Relaxed structures from a DFT study of Pt on Si's site in SiC (P63mc)

They can include metastable forms and reference structures, such as a clean host or a free molecule. Learned potentials proposed many of the starting structures, and made any amorphous part.

A periodic cell (C200PtSi199, net moment 2 μB), relaxed in DD-r2SCAN (15.1% exact exchange):
400
Lattice="15.3472 0 0 -7.6736 13.2911 0 0 0 20.0951" pbc="T T T"
Si -0.001 0.001 -0.001
Si 12.278 0.001 -0.001
Si -1.535 2.659 -0.001
Si 1.534 2.659 -0.002
Si 10.744 2.659 -0.002
Si -3.07 5.317 -0.001
Si 0 5.317 -0.001
Si -1.535 7.975 -0.002
C -0.001 0.002 1.883
C 3.066 0.002 1.878
C 6.139 0.002 1.877
C 9.211 0.002 1.878
C 12.278 0.002 1.883
C -1.535 2.66 1.884
C 1.533 2.66 1.883
C 4.601 2.66 1.877
C 7.676 2.66 1.877
C 10.744 2.66 1.883
C -3.069 5.318 1.884
C -0.001 5.318 1.884
C 3.069 5.317 1.882
C 6.139 5.317 1.881
C 9.208 5.317 1.882
C -1.535 7.976 1.882
C 1.535 7.972 1.877
C 4.604 7.975 1.881
C 7.673 7.975 1.881
C 10.742 7.972 1.877
C -3.072 10.632 1.878
C 0.002 10.632 1.878
C 3.073 10.635 1.877
C 6.139 10.634 1.881
C 9.204 10.635 1.877
Si -0.001 1.773 2.512
Si 3.068 1.773 2.509
Si 6.139 1.779 2.496
Si 9.209 1.773 2.509
Si 12.278 1.773 2.512
Si -1.535 4.432 2.512
Si 1.534 4.432 2.511
Si 4.604 4.431 2.509
Si 7.674 4.431 2.509
Si 10.743 4.432 2.511
Si -3.07 7.091 2.511
Si 0 7.091 2.511
Si 3.07 7.088 2.509
Si 6.139 7.088 2.51
Si 9.207 7.088 2.509
Si -4.612 9.744 2.499
Si -1.535 9.748 2.508
Si 1.542 9.744 2.499
Si 4.605 9.747 2.509
Si 7.672 9.747 2.509
Si -6.141 12.405 2.509
Si -3.075 12.407 2.5
Si 0.005 12.407 2.5
Si 3.071 12.405 2.509
Si 6.139 12.406 2.511
C -0.001 1.774 4.402
C 3.068 1.774 4.4
C 6.139 1.786 4.38
C 9.21 1.774 4.4
C 12.278 1.774 4.402
C -1.535 4.434 4.403
C 1.534 4.433 4.402
C 4.603 4.431 4.399
C 7.674 4.431 4.399
C 10.744 4.433 4.402
C -3.069 7.093 4.403
C -0.001 7.093 4.403
C 3.072 7.087 4.399
C 6.139 7.087 4.4
C 9.205 7.087 4.399
C -4.621 9.74 4.378
C 1.551 9.74 4.378
C 4.608 9.746 4.398
C 7.67 9.746 4.398
C -1.535 9.753 4.4
C -6.141 12.405 4.401
C -3.077 12.409 4.387
C 0.007 12.409 4.387
C 3.071 12.405 4.401
C 6.139 12.406 4.402
Si -0.002 0.001 5.023
Si 3.066 0.001 5.02
Si 6.139 0.005 4.973
Si 9.211 0.001 5.02
Si 12.279 0.001 5.023
Si -1.535 2.661 5.023
Si 1.533 2.661 5.022
Si 4.603 2.66 5.016
Si 7.674 2.66 5.016
Si 10.744 2.661 5.022
Si -3.069 5.321 5.023
Si -0.001 5.321 5.023
Si 3.07 5.317 5.021
Si 6.139 5.316 5.021
Si 9.207 5.317 5.021
Si -1.535 7.983 5.024
Si 1.539 7.976 5.016
Si 4.605 7.974 5.021
Si 7.672 7.974 5.021
Si 10.738 7.976 5.016
Si -3.086 10.635 4.994
Si 0.016 10.635 4.993
Si 3.076 10.632 5.02
Si 6.139 10.633 5.021
Si 9.202 10.632 5.02
C 6.139 0.118 6.829
C -3.235 10.584 6.844
C 0.165 10.584 6.844
C 3.056 0.003 6.907
C 9.221 0.003 6.907
C 12.282 0.004 6.908
C 15.342 0.004 6.908
C -1.535 2.663 6.908
C 1.531 2.663 6.907
C 4.601 2.667 6.903
C 7.677 2.667 6.903
C 10.746 2.663 6.907
C -3.069 5.322 6.908
C -0.001 5.322 6.908
C 3.071 5.317 6.905
C 6.139 5.315 6.906
C 9.206 5.317 6.905
C -1.535 7.988 6.912
C 1.55 7.966 6.903
C 4.608 7.972 6.906
C 7.67 7.972 6.906
C 10.727 7.966 6.903
C 3.103 10.633 6.906
C 6.139 10.632 6.906
C 9.174 10.632 6.906
Si 1.526 0.892 7.537
Si 4.579 0.893 7.541
Si 7.698 0.893 7.541
Si 10.751 0.892 7.537
Si 13.812 0.892 7.537
Si -0.002 3.549 7.537
Si 3.065 3.548 7.537
Si 6.139 3.545 7.536
Si 9.213 3.548 7.537
Si 12.279 3.549 7.537
Si -1.535 6.21 7.538
Si 1.538 6.199 7.537
Si 4.606 6.202 7.535
Si 7.671 6.202 7.535
Si 10.739 6.199 7.537
Si -3.089 8.848 7.545
Si 0.019 8.848 7.545
Si 3.08 8.863 7.536
Si 6.139 8.861 7.535
Si 9.198 8.863 7.536
Si -4.65 11.525 7.546
Pt -1.535 11.505 7.509
Si 1.58 11.526 7.546
Si 4.617 11.522 7.537
Si 7.66 11.522 7.537
C 1.533 0.888 9.427
C 4.605 0.882 9.427
C 7.672 0.882 9.427
C 10.744 0.888 9.427
C 13.812 0.889 9.427
C -0.001 3.547 9.427
C 3.069 3.543 9.426
C 6.139 3.542 9.426
C 9.208 3.543 9.426
C 12.278 3.547 9.427
C -1.535 6.207 9.428
C 1.536 6.202 9.427
C 4.605 6.202 9.426
C 7.672 6.202 9.426
C 10.741 6.202 9.427
C -3.075 8.862 9.432
C 0.005 8.862 9.432
C 3.072 8.861 9.427
C 6.139 8.861 9.426
C 9.205 8.861 9.427
C -4.613 11.518 9.433
C 1.543 11.518 9.433
C 4.607 11.521 9.429
C 7.67 11.521 9.429
C -1.535 11.504 9.603
Si -0.001 0.001 10.049
Si 12.279 0.001 10.049
Si -1.535 2.66 10.048
Si 1.533 2.659 10.048
Si 4.604 2.657 10.048
Si 7.673 2.657 10.048
Si 10.744 2.659 10.048
Si -3.07 5.319 10.048
Si 0 5.319 10.048
Si 3.07 5.316 10.048
Si 6.139 5.315 10.047
Si 9.207 5.316 10.048
Si 4.605 7.974 10.048
Si 7.672 7.974 10.048
Si 6.139 10.633 10.05
Si 6.139 0.003 10.073
Si -1.535 7.979 10.051
Si 1.539 7.974 10.051
Si 10.738 7.974 10.051
Si -3.087 10.628 10.079
Si 0.017 10.628 10.079
Si 3.075 10.632 10.053
Si 9.202 10.632 10.053
Si -4.606 13.289 10.051
Si 1.536 13.289 10.051
C -0.001 0 11.933
C 3.069 0 11.935
C 9.209 0 11.935
C 12.278 0 11.933
C -1.535 2.659 11.932
C 1.534 2.659 11.932
C 4.604 2.658 11.933
C 7.673 2.658 11.933
C 10.743 2.659 11.932
C -3.07 5.318 11.932
C 0 5.318 11.932
C 3.07 5.316 11.932
C 6.139 5.315 11.931
C 9.207 5.316 11.932
C -1.535 7.976 11.935
C 1.537 7.973 11.935
C 4.605 7.974 11.932
C 7.672 7.974 11.932
C 10.74 7.973 11.935
C 3.073 10.631 11.937
C 6.139 10.632 11.934
C 9.204 10.631 11.937
C 6.139 0.009 11.955
C -3.084 10.625 11.96
C 0.014 10.625 11.96
Si -0.001 1.773 12.56
Si 3.069 1.772 12.562
Si 6.139 1.777 12.571
Si 9.208 1.772 12.562
Si 12.278 1.773 12.56
Si -1.535 4.431 12.56
Si 1.534 4.431 12.56
Si 4.604 4.43 12.56
Si 7.674 4.43 12.56
Si 10.743 4.431 12.56
Si -3.071 7.09 12.562
Si 0.001 7.09 12.562
Si 3.071 7.087 12.561
Si 6.139 7.087 12.561
Si 9.207 7.087 12.561
Si -4.613 9.742 12.575
Si -1.535 9.747 12.57
Si 1.543 9.742 12.575
Si 4.606 9.746 12.563
Si 7.671 9.746 12.563
Si -6.14 12.404 12.562
Si -3.072 12.404 12.569
Si 0.002 12.404 12.569
Si 3.07 12.404 12.562
Si 6.139 12.405 12.561
C -0.001 1.773 14.45
C 3.069 1.773 14.451
C 6.139 1.776 14.458
C 9.208 1.773 14.451
C 12.278 1.773 14.45
C -1.535 4.431 14.45
C 1.534 4.431 14.45
C 4.604 4.43 14.45
C 7.673 4.43 14.45
C 10.743 4.431 14.45
C -3.07 7.089 14.452
C 0 7.089 14.452
C 3.07 7.088 14.451
C 6.139 7.088 14.45
C 9.207 7.088 14.451
C -4.61 9.744 14.461
C -1.535 9.746 14.458
C 1.54 9.744 14.461
C 4.605 9.746 14.452
C 7.672 9.746 14.452
C -6.14 12.405 14.452
C -3.071 12.405 14.457
C 0.001 12.405 14.457
C 3.07 12.405 14.452
C 6.139 12.405 14.451
Si -0.001 0 15.071
Si 3.068 0 15.073
Si 6.139 0.001 15.074
Si 9.209 0 15.073
Si 12.278 0 15.071
Si -1.535 2.659 15.071
Si 1.534 2.659 15.071
Si 4.603 2.659 15.073
Si 7.674 2.659 15.073
Si 10.743 2.659 15.071
Si -3.07 5.317 15.071
Si 0 5.317 15.071
Si 3.069 5.316 15.071
Si 6.139 5.316 15.071
Si 9.208 5.316 15.071
Si -1.535 7.974 15.073
Si 1.536 7.973 15.075
Si 4.604 7.974 15.072
Si 7.673 7.974 15.072
Si 10.741 7.973 15.075
Si -3.072 10.632 15.075
Si 0.001 10.632 15.075
Si 3.072 10.632 15.075
Si 6.139 10.633 15.072
Si 9.205 10.632 15.075
C -0.001 0.001 16.955
C 3.068 0.001 16.956
C 6.139 0.001 16.957
C 9.209 0.001 16.956
C 12.278 0.001 16.955
C -1.535 2.659 16.955
C 1.534 2.659 16.955
C 4.603 2.659 16.956
C 7.674 2.659 16.956
C 10.743 2.659 16.955
C -3.07 5.316 16.955
C -0.001 5.316 16.955
C 3.069 5.316 16.954
C 6.139 5.316 16.954
C 9.208 5.316 16.954
C -4.605 7.973 16.957
C -1.535 7.974 16.956
C 1.535 7.973 16.957
C 4.604 7.974 16.955
C 7.673 7.974 16.955
C -3.07 10.633 16.957
C 0 10.633 16.957
C 3.071 10.634 16.957
C 6.139 10.633 16.955
C 9.206 10.634 16.957
Si 1.533 0.887 17.583
Si 4.603 0.886 17.583
Si 7.674 0.887 17.583
Si 10.744 0.887 17.583
Si 13.812 0.887 17.583
Si -0.001 3.545 17.583
Si 3.068 3.545 17.583
Si 6.139 3.545 17.583
Si 9.209 3.545 17.583
Si 12.278 3.545 17.583
Si -1.535 6.202 17.584
Si 1.534 6.201 17.583
Si 4.604 6.202 17.583
Si 7.673 6.202 17.583
Si 10.743 6.201 17.583
Si -3.07 8.86 17.584
Si 0 8.86 17.584
Si 3.07 8.861 17.583
Si 6.139 8.861 17.583
Si 9.207 8.861 17.583
Si -4.605 11.519 17.583
Si -1.535 11.519 17.583
Si 1.535 11.519 17.584
Si 4.605 11.52 17.583
Si 7.672 11.52 17.583
C 1.533 0.888 19.472
C 4.603 0.887 19.472
C 7.674 0.887 19.472
C 10.744 0.888 19.472
C 13.812 0.888 19.473
C -0.001 3.545 19.474
C 3.068 3.545 19.472
C 6.139 3.545 19.472
C 9.21 3.545 19.472
C 12.278 3.545 19.474
C -1.535 6.203 19.474
C 1.534 6.201 19.472
C 4.604 6.202 19.472
C 7.673 6.202 19.472
C 10.743 6.201 19.472
C -3.07 8.86 19.472
C 0 8.86 19.472
C 3.07 8.861 19.472
C 6.139 8.861 19.473
C 9.207 8.861 19.472
C -4.605 11.52 19.472
C -1.535 11.519 19.472
C 1.535 11.52 19.472
C 4.605 11.521 19.472
C 7.672 11.521 19.472
Si 3.067 0.001 20.091
Si 6.139 0.001 20.09
Si 9.21 0.001 20.091
Si 4.602 2.659 20.09
Si 7.675 2.659 20.09
Si 3.069 5.316 20.093
Si 6.139 5.317 20.093
Si 9.208 5.316 20.093
Si 1.535 7.973 20.091
Si 4.604 7.975 20.093
Si 7.673 7.975 20.093
Si 10.742 7.973 20.091
Si -3.07 10.633 20.091
Si 0 10.633 20.091
Si 3.071 10.634 20.09
Si 6.139 10.634 20.093
Si 9.206 10.634 20.09

A periodic cell (C200PtSi199, charge -1, net moment 3 μB), relaxed in DD-r2SCAN (15.1% exact exchange):
400
Lattice="15.3472 0 0 -7.6736 13.2911 0 0 0 20.0951" pbc="T T T"
Si -0.001 0 0
Si 6.138 0 -0.001
Si 9.208 0 -0.001
Si -1.535 2.659 0
Si 1.534 2.659 0
Si 7.673 2.66 -0.001
Si -3.07 5.317 0
Si -0.001 5.317 0
Si 3.069 5.317 0
Si 6.139 5.317 0.001
Si 9.208 5.317 0.001
Si -4.605 7.975 0.001
Si 4.604 7.975 0.001
Si 7.673 7.975 0.001
Si -6.14 10.633 0.001
Si -3.071 10.633 -0.001
Si -0.001 10.633 -0.001
Si 3.07 10.633 -0.001
Si 6.139 10.633 0.001
C -0.001 -0.001 1.881
C 6.139 0 1.881
C 9.207 0 1.881
C 1.536 2.658 1.88
C 4.607 2.66 1.876
C 7.673 2.659 1.881
C 10.739 2.66 1.876
C 13.81 2.658 1.88
C -3.071 5.317 1.881
C -0.001 5.319 1.88
C 3.07 5.317 1.881
C 6.139 5.317 1.883
C 9.207 5.317 1.883
C -4.605 7.975 1.883
C -1.538 7.978 1.876
C 1.537 7.978 1.876
C 4.604 7.975 1.883
C 7.673 7.975 1.884
C -6.14 10.633 1.883
C -3.07 10.633 1.881
C -0.001 10.634 1.881
C 3.069 10.633 1.881
C 6.138 10.633 1.883
C -4.604 13.287 1.876
C 4.603 13.287 1.876
Si -0.001 1.772 2.513
Si 3.076 1.769 2.503
Si 6.139 1.773 2.511
Si 9.207 1.773 2.511
Si 12.27 1.769 2.503
Si -1.536 4.431 2.513
Si 1.535 4.431 2.513
Si 4.603 4.43 2.513
Si 7.673 4.431 2.513
Si 10.743 4.43 2.513
Si -3.069 7.089 2.513
Si -0.001 7.097 2.503
Si 3.068 7.089 2.513
Si 6.138 7.089 2.514
Si 9.208 7.089 2.514
Si -4.605 9.747 2.513
Si -1.536 9.748 2.511
Si 1.535 9.748 2.511
Si 4.604 9.747 2.513
Si 7.673 9.747 2.514
Si -6.139 12.406 2.513
Si -3.07 12.405 2.511
Si -0.001 12.405 2.511
Si 3.069 12.405 2.511
Si 6.138 12.406 2.513
C -0.001 1.77 4.396
C 3.086 1.763 4.376
C 6.142 1.772 4.398
C 9.205 1.772 4.398
C 12.261 1.763 4.376
C -1.537 4.432 4.396
C 1.536 4.432 4.396
C 4.604 4.43 4.402
C 7.673 4.431 4.402
C 10.742 4.43 4.402
C -3.069 7.09 4.402
C -0.001 7.108 4.376
C 3.068 7.09 4.402
C 6.138 7.089 4.403
C 9.208 7.089 4.403
C -4.605 9.747 4.402
C 4.604 9.747 4.402
C 7.673 9.747 4.403
C -1.536 9.75 4.398
C 1.535 9.75 4.398
C -6.139 12.406 4.402
C -3.068 12.403 4.398
C -0.001 12.405 4.399
C 3.066 12.403 4.398
C 6.138 12.406 4.402
Si -0.001 0.005 5.027
Si 3.072 0.001 5.023
Si 6.139 0 5.022
Si 9.207 0 5.022
Si 12.274 0.001 5.023
Si 1.546 2.652 5.01
Si 4.605 2.655 5.023
Si 7.673 2.657 5.023
Si 10.741 2.655 5.023
Si 13.8 2.652 5.01
Si -3.066 5.314 5.027
Si -0.001 5.331 5.01
Si 3.065 5.315 5.027
Si 6.137 5.315 5.025
Si 9.209 5.315 5.025
Si -4.603 7.975 5.025
Si -1.533 7.978 5.023
Si 1.532 7.978 5.023
Si 4.602 7.975 5.025
Si 7.673 7.975 5.025
Si -6.139 10.635 5.025
Si -3.069 10.634 5.023
Si -0.001 10.634 5.022
Si 3.068 10.634 5.023
Si 6.138 10.635 5.025
C 1.696 2.565 6.839
C 13.65 2.565 6.839
C -0.001 5.504 6.839
C 6.141 -0.001 6.906
C 9.205 -0.001 6.906
C 4.632 2.658 6.907
C 7.673 2.658 6.907
C 10.715 2.658 6.906
C 3.073 5.319 6.909
C 6.141 5.318 6.909
C 9.205 5.318 6.909
C 12.273 5.319 6.909
C -1.548 8 6.906
C 1.547 8 6.906
C 4.606 7.976 6.909
C 7.673 7.975 6.908
C 10.74 7.976 6.909
C -3.07 10.633 6.907
C -0.001 10.636 6.906
C 3.069 10.633 6.907
C 6.138 10.631 6.909
C 9.208 10.631 6.909
C -4.59 13.268 6.906
C 4.589 13.268 6.906
C 7.673 13.287 6.909
Si 1.546 0.876 7.535
Si 4.605 0.885 7.533
Si 7.673 0.886 7.533
Si 10.741 0.885 7.533
Si 13.8 0.876 7.535
Pt -0.001 3.545 7.524
Si 3.084 3.54 7.535
Si 6.146 3.544 7.535
Si 9.2 3.544 7.535
Si 12.262 3.54 7.535
Si -1.539 6.219 7.535
Si 1.538 6.219 7.535
Si 4.602 6.202 7.535
Si 7.673 6.203 7.536
Si 10.744 6.202 7.535
Si -3.073 8.868 7.535
Si -0.001 8.863 7.533
Si 3.072 8.868 7.535
Si 6.139 8.861 7.536
Si 9.207 8.861 7.536
Si -4.6 11.513 7.535
Si -1.535 11.519 7.533
Si 1.534 11.519 7.533
Si 4.599 11.513 7.535
Si 7.673 11.521 7.535
C 1.538 0.885 9.429
C 4.605 0.886 9.427
C 7.673 0.886 9.426
C 10.741 0.886 9.427
C 13.808 0.885 9.429
C 3.072 3.542 9.429
C 6.14 3.545 9.428
C 9.206 3.545 9.428
C 12.274 3.542 9.429
C -1.535 6.207 9.429
C 1.533 6.207 9.429
C 4.603 6.203 9.427
C 7.673 6.203 9.427
C 10.743 6.203 9.427
C -3.071 8.863 9.428
C -0.001 8.863 9.427
C 3.07 8.863 9.428
C 6.139 8.861 9.427
C 9.207 8.861 9.427
C -4.604 11.518 9.428
C -1.535 11.519 9.426
C 1.534 11.519 9.426
C 4.603 11.518 9.428
C 7.673 11.52 9.427
C -0.001 3.545 9.614
Si -0.001 0.007 10.044
Si 3.068 0.001 10.046
Si 6.138 0.001 10.045
Si 9.208 0.001 10.045
Si 12.278 0.002 10.046
Si 4.602 2.659 10.046
Si 7.673 2.659 10.047
Si 10.744 2.659 10.046
Si -3.065 5.314 10.044
Si 3.063 5.314 10.044
Si 6.137 5.317 10.046
Si 9.209 5.317 10.046
Si -4.604 7.974 10.046
Si -1.535 7.974 10.046
Si 1.534 7.974 10.046
Si 4.603 7.974 10.046
Si 7.673 7.975 10.046
Si -6.14 10.634 10.046
Si -3.07 10.633 10.047
Si -0.001 10.633 10.045
Si 3.069 10.633 10.047
Si 6.139 10.634 10.046
Si 1.538 2.657 10.069
Si 13.808 2.657 10.069
Si -0.001 5.321 10.069
C -0.001 0.001 11.933
C 3.071 -0.001 11.935
C 6.139 0 11.932
C 9.207 0 11.932
C 12.275 -0.001 11.935
C 4.606 2.657 11.935
C 7.673 2.658 11.933
C 10.74 2.657 11.935
C -3.069 5.316 11.933
C 3.068 5.317 11.933
C 6.138 5.317 11.932
C 9.208 5.317 11.932
C -4.605 7.975 11.932
C -1.535 7.978 11.935
C 1.534 7.978 11.935
C 4.603 7.975 11.932
C 7.673 7.975 11.932
C -6.139 10.633 11.932
C -3.069 10.634 11.933
C -0.001 10.634 11.932
C 3.068 10.634 11.933
C 6.138 10.633 11.932
C 1.548 2.651 11.96
C 13.798 2.651 11.96
C -0.001 5.333 11.96
Si -0.001 1.774 12.565
Si 3.074 1.769 12.571
Si 6.139 1.773 12.56
Si 9.207 1.773 12.56
Si 12.272 1.769 12.571
Si -1.534 4.43 12.565
Si 1.533 4.43 12.565
Si 4.602 4.43 12.559
Si 7.673 4.431 12.559
Si 10.744 4.43 12.559
Si -3.069 7.088 12.559
Si -0.001 7.095 12.571
Si 3.067 7.088 12.559
Si 6.138 7.089 12.558
Si 9.208 7.089 12.558
Si -4.605 9.747 12.558
Si -1.536 9.748 12.56
Si 1.534 9.748 12.56
Si 4.603 9.747 12.558
Si 7.673 9.748 12.558
Si -6.139 12.407 12.559
Si -3.07 12.405 12.56
Si -0.001 12.405 12.559
Si 3.069 12.405 12.56
Si 6.138 12.407 12.559
C 6.138 7.089 14.45
C 9.208 7.089 14.45
C 7.673 9.747 14.45
C -0.001 1.771 14.457
C 3.074 1.77 14.461
C 6.139 1.772 14.451
C 9.207 1.772 14.451
C 12.272 1.77 14.46
C -1.536 4.431 14.457
C 1.535 4.431 14.457
C 4.604 4.43 14.452
C 7.673 4.431 14.45
C 10.742 4.43 14.451
C -3.07 7.089 14.451
C -0.001 7.095 14.46
C 3.069 7.089 14.451
C -4.605 9.747 14.45
C -1.535 9.748 14.451
C 1.534 9.748 14.451
C 4.604 9.747 14.45
C -6.139 12.405 14.451
C -3.069 12.405 14.451
C -0.001 12.405 14.45
C 3.068 12.405 14.451
C 6.138 12.405 14.451
Si -0.001 0 15.072
Si 3.07 -0.001 15.074
Si 6.139 0 15.071
Si 9.207 0 15.07
Si 12.276 -0.001 15.074
Si 1.535 2.658 15.073
Si 4.605 2.658 15.074
Si 7.673 2.658 15.07
Si 10.741 2.658 15.074
Si 13.811 2.658 15.073
Si -3.07 5.317 15.072
Si -0.001 5.318 15.073
Si 3.069 5.317 15.072
Si 6.138 5.317 15.07
Si 9.208 5.317 15.07
Si -4.605 7.975 15.07
Si -1.536 7.977 15.074
Si 1.535 7.977 15.074
Si 4.603 7.975 15.07
Si 7.673 7.975 15.07
Si -6.139 10.633 15.07
Si -3.07 10.633 15.07
Si -0.001 10.634 15.07
Si 3.069 10.633 15.07
Si 6.138 10.634 15.07
C -0.001 -0.001 16.956
C 3.069 -0.001 16.957
C 6.139 0 16.955
C 9.208 0 16.955
C 12.277 -0.001 16.957
C -1.536 2.658 16.957
C 1.535 2.658 16.957
C 4.605 2.659 16.957
C 7.673 2.659 16.954
C 10.741 2.659 16.957
C -3.071 5.317 16.956
C -0.001 5.318 16.957
C 3.07 5.317 16.956
C 6.139 5.317 16.955
C 9.207 5.317 16.955
C -4.605 7.975 16.955
C -1.537 7.976 16.957
C 1.535 7.976 16.957
C 4.604 7.975 16.955
C 7.673 7.975 16.955
C -6.14 10.633 16.955
C -3.07 10.633 16.954
C -0.001 10.634 16.955
C 3.069 10.633 16.954
C 6.139 10.633 16.955
Si 1.534 0.886 17.584
Si 4.604 0.886 17.584
Si 7.673 0.887 17.583
Si 10.742 0.886 17.584
Si 13.812 0.886 17.584
Si -0.001 3.545 17.585
Si 3.069 3.545 17.584
Si 6.139 3.546 17.584
Si 9.207 3.546 17.584
Si 12.277 3.545 17.584
Si -1.536 6.203 17.584
Si 1.535 6.203 17.584
Si 4.604 6.203 17.584
Si 7.673 6.203 17.584
Si 10.742 6.203 17.584
Si -3.071 8.861 17.584
Si -0.001 8.861 17.584
Si 3.07 8.861 17.584
Si 6.139 8.861 17.584
Si 9.208 8.861 17.584
Si -4.605 11.518 17.584
Si -1.536 11.519 17.583
Si 1.534 11.519 17.583
Si 4.604 11.518 17.584
Si 7.673 11.519 17.584
C 1.534 0.886 19.472
C 4.604 0.886 19.472
C 7.673 0.887 19.472
C 10.742 0.886 19.472
C 13.812 0.886 19.473
C -0.001 3.545 19.472
C 3.069 3.545 19.472
C 6.14 3.546 19.471
C 9.206 3.546 19.471
C 12.277 3.545 19.472
C -1.536 6.203 19.472
C 1.535 6.203 19.472
C 4.604 6.203 19.473
C 7.673 6.203 19.473
C 10.742 6.203 19.473
C -3.072 8.862 19.472
C -0.001 8.861 19.472
C 3.071 8.862 19.471
C 6.139 8.861 19.473
C 9.207 8.861 19.473
C -4.605 11.517 19.471
C -1.536 11.519 19.472
C 1.534 11.519 19.472
C 4.604 11.518 19.472
C 7.673 11.518 19.473
Si 4.605 2.66 20.092
Si 10.741 2.66 20.092
Si -1.537 7.976 20.092
Si 1.536 7.976 20.092
Si -4.605 13.29 20.092
Si 4.604 13.29 20.092
